Relaxed point defects in PdAs2K2 (Cmcm)

Each is one defect in a periodic cell, named by the atoms that it adds and removes. Nearby atoms may have rearranged, and its site needn't be the most stable one. Unless it was free, the lattice is the bulk crystal's, which may come from another functional.

One interstitial H atom (As20HK20Pd10, charge -1), loosely relaxed in r2SCAN+rVV10:
51
Lattice="6.4214 -3.4393 6.587 6.4214 10.318 0 -6.4214 10.318 6.587" pbc="T T T"
As 1.465 1.32 1.645
K 1.924 4.644 1.637
K 4.607 8.123 1.634
H 3.615 10.473 1.607
As 4.84 11.499 1.618
Pd 6.357 10.42 3.223
Pd -0.038 6.9 3.268
K 1.938 2.144 4.821
K 1.964 9.074 4.847
K 4.521 -1.279 4.928
As 5.211 2.065 4.914
As 1.199 5.446 4.885
K 4.504 5.607 4.932
As 5.23 8.905 4.907
As 7.626 9.014 4.899
As -1.173 12.396 4.917
As 1.227 12.409 4.901
K 4.51 12.515 4.863
K 1.904 16.005 4.908
As 7.609 2.002 4.96
As -1.205 5.5 4.966
K 8.393 5.659 4.987
K -1.873 9.072 4.968
Pd 6.362 10.42 6.546
Pd 6.384 -3.338 6.629
Pd 6.404 3.457 6.593
Pd 0.104 6.922 6.562
Pd 0.039 13.831 6.57
K 4.557 1.174 8.214
K 2.014 4.811 8.235
As 7.733 4.782 8.222
As 5.339 5.029 8.223
K 7.917 8.171 8.179
As -1.204 8.277 8.209
K 4.39 8.328 8.214
As 1.183 8.439 8.227
K -1.725 11.586 8.228
K 1.969 11.73 8.215
As 7.625 11.843 8.178
As 5.225 11.878 8.216
K 4.536 15.144 8.24
As -1.187 15.206 8.242
As 1.214 15.295 8.233
K 1.956 18.649 8.246
Pd 0.071 6.923 9.876
Pd 6.414 10.433 9.865
Pd 0.071 13.816 9.893
K 4.475 12.496 11.531
As 5.295 15.771 11.525
As 1.271 5.557 11.577
K 1.959 9.024 11.638

One interstitial H atom (As20HK20Pd10, atomic moments summing to 0.6 μB), loosely relaxed in r2SCAN+rVV10:
51
Lattice="6.4214 -3.4393 6.587 6.4214 10.318 0 -6.4214 10.318 6.587" pbc="T T T"
Pd 0.045 0.119 0.051
As 1.413 1.375 1.638
K 1.943 4.725 1.643
K 4.64 8.089 1.637
H 3.706 10.447 1.611
As 4.855 11.511 1.618
Pd 6.448 10.442 3.211
Pd -0.029 6.904 3.267
K 4.497 -1.274 4.93
As 5.223 2.038 4.924
K 1.951 2.181 4.911
As 1.197 5.463 4.902
K 4.518 5.625 4.928
As 5.205 8.977 4.878
As 7.594 8.967 4.887
K -1.888 9.061 4.945
K 1.913 9.069 4.864
As -1.181 12.377 4.924
As 1.216 12.397 4.898
K 4.498 12.517 4.889
K 1.916 15.957 4.914
As 7.622 2.004 4.967
As -1.205 5.493 4.95
K 8.365 5.621 4.97
Pd 6.389 10.416 6.537
Pd 6.402 3.459 6.591
Pd 0.059 6.922 6.57
Pd 0.034 13.817 6.57
K 4.531 1.223 8.221
K 1.996 4.808 8.225
As 7.723 4.803 8.217
As 5.327 5.02 8.218
K 7.946 8.164 8.197
As -1.205 8.312 8.222
K 4.408 8.319 8.204
As 1.183 8.417 8.217
K -1.737 11.619 8.23
K 1.969 11.718 8.21
As 7.633 11.817 8.2
As 5.237 11.872 8.205
K 4.528 15.143 8.239
As -1.19 15.184 8.246
As 1.21 15.269 8.234
K 1.961 18.557 8.229
Pd 0.056 6.934 9.884
Pd 6.392 10.414 9.864
Pd 0.063 13.797 9.897
K 1.962 9.057 11.537
K 4.497 12.506 11.531
As 1.228 5.521 11.569
As 5.26 15.837 11.551
